Relaxed surfaces of BaCo2Al9 (P6/mmm)

Miller indices refer to the conventional cell with roughly a = 7.9 Å, c = 3.9 Å. A slab's termination, or an adsorbate's site, needn't be the most stable one. Unless it was free, the lattice is the bulk crystal's, which may come from another functional.

A (10-10) slab (18 Al, 2 Ba and 4 Co atoms), relaxed in r2SCAN with the first 10 atoms held:
24
Lattice="3.9482 0 0 0 7.8806 0 0 0 27.9699" pbc="T T F"
Al 0 1.97 11.312
Al 0 5.91 11.312
Al 1.974 3.94 11.765
Co 0 0 12.45
Al 1.974 1.377 13.245
Al 1.974 6.503 13.245
Al 0 0 14.725
Ba 0 3.94 14.725
Al 1.974 1.377 16.204
Al 1.974 6.503 16.204
Al 0 3.94 7.824
Ba 0 0 8.101
Al 1.974 2.586 9.365
Al 1.974 5.294 9.365
Co 0 3.94 10.186
Al 1.974 0 10.884
Co 0 0 16.98
Al 1.974 3.94 17.572
Al 0 1.938 18.181
Al 0 5.943 18.181
Al 1.974 0 18.643
Co 0 3.94 19.263
Al 1.974 2.628 19.914
Al 1.974 5.253 19.914

A (10-10) slab (36 Al, 4 Ba and 8 Co atoms), relaxed in r2SCAN:
48
Lattice="7.8806 0 0 0 7.8964 0 0 0 29.4496" pbc="T T F"
Al 3.94 0 7.886
Ba 0 0 8.042
Al 2.606 2.018 9.448
Al 5.275 2.018 9.448
Al 2.606 5.878 9.448
Al 5.275 5.878 9.448
Co 3.94 0 10.24
Co 3.94 3.948 10.163
Al 0 2.01 10.822
Al 0 5.887 10.822
Al 1.96 0 11.32
Al 5.921 0 11.32
Al 1.981 3.948 11.303
Al 5.9 3.948 11.303
Al 3.94 1.976 11.812
Al 3.94 5.921 11.812
Co 0 3.948 12.43
Co 0 0 12.468
Al 1.373 1.981 13.229
Al 6.507 1.981 13.229
Al 1.373 5.915 13.229
Al 6.507 5.915 13.229
Al 0 0 14.736
Ba 3.94 0 14.651
Al 0 3.948 14.714
Ba 3.94 3.948 14.798
Al 1.373 1.967 16.22
Al 6.507 1.967 16.22
Al 1.373 5.929 16.22
Al 6.507 5.929 16.22
Co 0 0 17.02
Co 0 3.948 16.982
Al 3.94 1.972 17.638
Al 3.94 5.924 17.638
Al 1.981 0 18.146
Al 5.9 0 18.146
Al 1.96 3.948 18.13
Al 5.921 3.948 18.13
Al 0 1.938 18.628
Al 0 5.958 18.628
Co 3.94 3.948 19.21
Co 3.94 0 19.287
Al 2.606 1.93 20.002
Al 5.275 1.93 20.002
Al 2.606 5.966 20.002
Al 5.275 5.966 20.002
Ba 0 3.948 21.408
Al 3.94 3.948 21.563

A (20-21) slab (36 Al, 4 Ba and 8 Co atoms), relaxed in r2SCAN:
48
Lattice="7.8806 0 0 3.9403 10.437 0 0 0 25.4415" pbc="T T F"
Al 7.881 0.633 8.082
Co 7.881 2.986 8.151
Al 2.1 2.252 8.598
Al 5.78 2.252 8.598
Al 6.556 4.891 8.688
Al 9.205 4.891 8.688
Ba 3.94 7.394 8.838
Al 7.881 7.609 8.835
Al 6.502 9.988 9.037
Al 9.259 9.988 9.037
Co 3.94 1.47 9.712
Al 3.94 4.016 9.723
Al 7.881 3.36 10.486
Co 7.881 6.02 10.558
Al 6.507 7.987 11.263
Al 9.254 7.987 11.263
Al 1.978 5.217 11.38
Al 5.903 5.217 11.38
Al 3.94 0.022 11.468
Al 2.564 2.473 11.535
Al 5.317 2.473 11.535
Ba 3.94 10.406 11.534
Co 3.94 4.474 12.277
Al 3.94 6.993 12.384
Al 7.881 6.431 13.057
Co 7.881 8.95 13.165
Al 2.564 0.515 13.907
Al 5.317 0.515 13.907
Ba 7.881 3.018 13.907
Al 3.94 2.965 13.974
Al 5.918 8.208 14.062
Al 9.843 8.208 14.062
Al 2.567 5.437 14.179
Al 5.314 5.437 14.179
Co 3.94 7.404 14.883
Al 3.94 10.065 14.955
Co 3.94 1.517 15.729
Al 7.881 9.408 15.719
Al 2.562 3.436 16.405
Al 5.319 3.436 16.405
Al 3.94 5.815 16.606
Ba 7.881 6.031 16.603
Al 2.1 0.735 16.843
Al 5.78 0.735 16.843
Al 5.265 8.533 16.753
Al 10.496 8.533 16.753
Co 0 0.001 17.291
Al 7.881 2.354 17.359

A (11-20) slab (27 Al, 3 Ba and 6 Co atoms), relaxed in r2SCAN:
36
Lattice="3.9482 0 0 0 13.6496 0 0 0 27.6209" pbc="T T F"
Al 0 3.012 8.068
Al 1.974 5.378 8.616
Al 1.974 8.29 8.648
Co 0 4.567 9.825
Al 0 6.864 9.807
Al 1.974 2.988 9.945
Co 0 9.141 9.858
Al 1.974 10.593 9.925
Ba 0 13.645 9.951
Al 1.974 5.403 11.281
Al 1.974 8.307 11.318
Al 0 10.251 11.841
Al 0 3.493 11.851
Al 1.974 1.532 12.437
Al 1.974 12.2 12.441
Al 0 0.042 13.81
Co 0 2.316 13.81
Al 1.974 3.912 13.81
Ba 0 6.862 13.81
Al 1.974 9.811 13.81
Co 0 11.419 13.81
Al 1.974 1.532 15.184
Al 1.974 12.2 15.18
Al 0 3.493 15.77
Al 0 10.251 15.78
Al 1.974 5.403 16.34
Al 1.974 8.307 16.303
Al 1.974 2.988 17.676
Al 1.974 10.593 17.696
Ba 0 13.645 17.67
Co 0 4.567 17.796
Al 0 6.864 17.814
Co 0 9.141 17.763
Al 1.974 5.378 19.005
Al 1.974 8.29 18.973
Al 0 3.012 19.552

A (30-31) slab (54 Al, 6 Ba and 12 Co atoms), relaxed in r2SCAN with the first 28 atoms held:
72
Lattice="7.8806 0 0 3.9403 13.6701 0 0 0 27.6268" pbc="T T F"
Co 3.94 2.285 11.842
Al 3.94 6.842 11.842
Ba 7.881 6.842 11.842
Co 3.94 11.399 11.842
Al 2.563 4.393 12.139
Al 5.318 4.393 12.139
Al 7.881 13.451 12.235
Al 1.97 1.717 12.828
Al 5.91 1.717 12.828
Al 7.881 3.654 13.421
Al 5.318 12.712 13.517
Al 10.443 12.712 13.517
Co 7.881 1.149 13.813
Co 3.94 5.706 13.813
Al 3.94 10.263 13.813
Ba 7.881 10.263 13.813
Al 2.563 7.814 14.11
Al 5.318 7.814 14.11
Al 3.94 3.202 14.206
Al 1.97 5.138 14.799
Al 5.91 5.138 14.799
Al 7.881 7.075 15.392
Al 1.377 2.463 15.488
Al 6.503 2.463 15.488
Ba 3.94 0.014 15.785
Al 7.881 0.014 15.785
Co 7.881 4.57 15.785
Co 3.94 9.127 15.785
Al 3.94 0.09 7.921
Ba 3.94 13.448 7.997
Co 7.881 9.126 8.097
Al 6.558 11.098 8.277
Al 9.203 11.098 8.277
Al 7.881 6.785 8.384
Al 5.79 8.481 8.664
Al 9.971 8.481 8.664
Al 3.94 10.418 9.443
Al 2.571 5.904 9.563
Al 5.31 5.904 9.563
Al 3.94 3.487 9.787
Ba 7.881 3.414 9.917
Co 3.94 7.94 9.882
Co 7.881 12.535 9.921
Al 2.574 0.972 10.16
Al 5.307 0.972 10.16
Al 7.881 9.956 10.333
Al 5.919 11.927 10.87
Al 9.842 11.927 10.87
Al 7.881 0.22 11.446
Al 5.319 9.273 11.51
Al 10.442 9.273 11.51
Al 5.318 11.228 16.129
Al 10.443 11.228 16.129
Al 3.94 6.643 16.228
Al 5.895 8.57 16.799
Al 9.866 8.57 16.799
Al 7.881 10.582 17.287
Al 6.544 5.977 17.438
Al 9.217 5.977 17.438
Co 7.881 7.986 17.739
Co 3.94 12.56 17.737
Al 7.881 3.28 17.778
Ba 3.94 3.498 17.796
Al 1.377 0.893 18.085
Al 6.503 0.893 18.085
Al 3.94 9.992 18.202
Al 5.774 11.949 18.962
Al 9.988 11.949 18.962
Al 7.881 13.655 19.222
Al 6.549 9.352 19.287
Al 9.213 9.352 19.287
Co 7.881 11.326 19.574

A (21-30) slab (36 Al, 4 Ba and 8 Co atoms), relaxed in r2SCAN with the first 18 atoms held:
48
Lattice="3.9482 0 0 0 20.8501 0 0 0 26.803" pbc="T T F"
Al 1.974 10.498 11.381
Co 0 8.936 11.682
Al 0 6.702 12.112
Al 0 17.127 12.112
Co 0 4.468 12.542
Al 1.974 2.906 12.842
Al 1.974 15.341 13.059
Al 1.974 8.415 13.185
Ba 0 0 13.402
Al 0 10.425 13.402
Al 1.974 12.435 13.618
Al 1.974 5.509 13.744
Al 1.974 17.944 13.961
Co 0 16.382 14.261
Al 0 3.723 14.691
Al 0 14.148 14.691
Co 0 11.914 15.121
Al 1.974 10.353 15.422
Al 1.974 0.45 8.052
Ba 0 5.978 8.545
Al 0 16.027 8.484
Al 1.974 18.462 8.589
Al 1.974 2.975 8.86
Co 0 1.529 9.07
Al 0 9.802 9.486
Al 0 20.133 9.489
Co 0 17.872 9.917
Al 1.974 16.348 10.315
Al 1.974 7.942 10.506
Al 1.974 0.979 10.668
Al 0 2.964 10.826
Ba 0 13.331 10.768
Al 1.974 4.99 11.084
Al 1.974 18.951 11.203
Al 1.974 1.896 15.57
Al 1.974 15.814 15.815
Ba 0 7.409 15.9
Al 0 17.81 16.024
Al 1.974 19.915 16.106
Al 1.974 12.962 16.223
Al 1.974 4.42 16.494
Co 0 2.999 16.854
Al 0 10.827 17.196
Al 0 0.765 17.355
Co 0 19.359 17.698
Al 1.974 17.892 17.869
Al 1.974 2.423 18.185
Al 1.974 20.352 18.74
